Crystal record: Ba5SrLu4O10Te2 (I4mm)

Ba5SrLu4O10Te2 was built from Sr3Sc2O5Te (P4/mmm; itself a constructed crystal) by replacing Sc by Lu, then replacing 83.3% of the Sr by Ba in an ordered pattern.

HSE06: hybrid DFT (VASP), gave the structure
r2SCAN: meta-GGA DFT (VASP), relaxed for itself

Computing times, on virtual CPUs of a shared Intel Xeon server
Method | k-points | One run
HSE06 (VASP) | 2×2×2 | 16 min on 16 CPUs
r2SCAN (VASP) | 3×3×3 | 6.4 min on 12 CPUs
One run is the wall time to compute the 22-atom cell from scratch, at fixed geometry with those k-points, plus any analysis of its bands, orbitals and charges, which differs between methods. Semilocal runs correct the energies, forces and stresses of HSE06 (VASP) for a coarse k-mesh, and a single run's time leaves them out.

Spin-orbit coupling is left out of the properties listed below, though the crystal holds Te. The HSE06 k-mesh is coarse, which can put its gap about 0.1 eV off.

The crystal is tetragonal (I4mm). Its primitive cell in extended XYZ format, in Å:
22
Lattice="-4.3605 4.3605 0 -4.3605 -4.3605 0 4.3605 0 11.684" pbc="T T T"
O -2.18 2.18 11.664
O -2.18 -2.18 11.664
O -4.36 -2.173 2.331
O -4.36 2.173 2.331
O 0 2.216 9.318
O 0 -2.216 9.318
O -6.533 0 2.331
O -2.188 0 2.331
O 2.216 0 9.318
O -2.216 0 9.318
Lu -2.18 -2.18 2.064
Lu -2.18 2.18 2.064
Lu -2.18 -2.18 9.568
Lu -2.18 2.18 9.568
Ba -4.36 0 11.637
Ba -4.361 0 0.048
Ba 0 0 3.928
Ba -4.36 0 3.979
Ba 0 0 7.735
Sr -4.36 0 7.89
Te -2.18 -2.18 5.903
Te -2.18 2.18 5.903

Method | Band gap (eV) | Formation energy (eV/atom) | Volume per atom (Å³) | Harmonic-mean electron mass (m_e)
HSE06 | 3.09 | −3.044 | 20.20 | n/a
r2SCAN | 2.67 | −3.217 | 20.14 | 0.490

In HSE06 the gap is nearly direct in this ordered cell; the valence edge is mainly Te p.

At 0 K, the machine-learned potential MACE-MPA-0 finds it unstable, with imaginary vibration at the zone centre (down to 49i cm⁻¹). Its HSE06 energy of mixing from Sr3Lu2O5Te and Ba3Lu2O5Te in the P4/mmm structure is −8 meV/atom.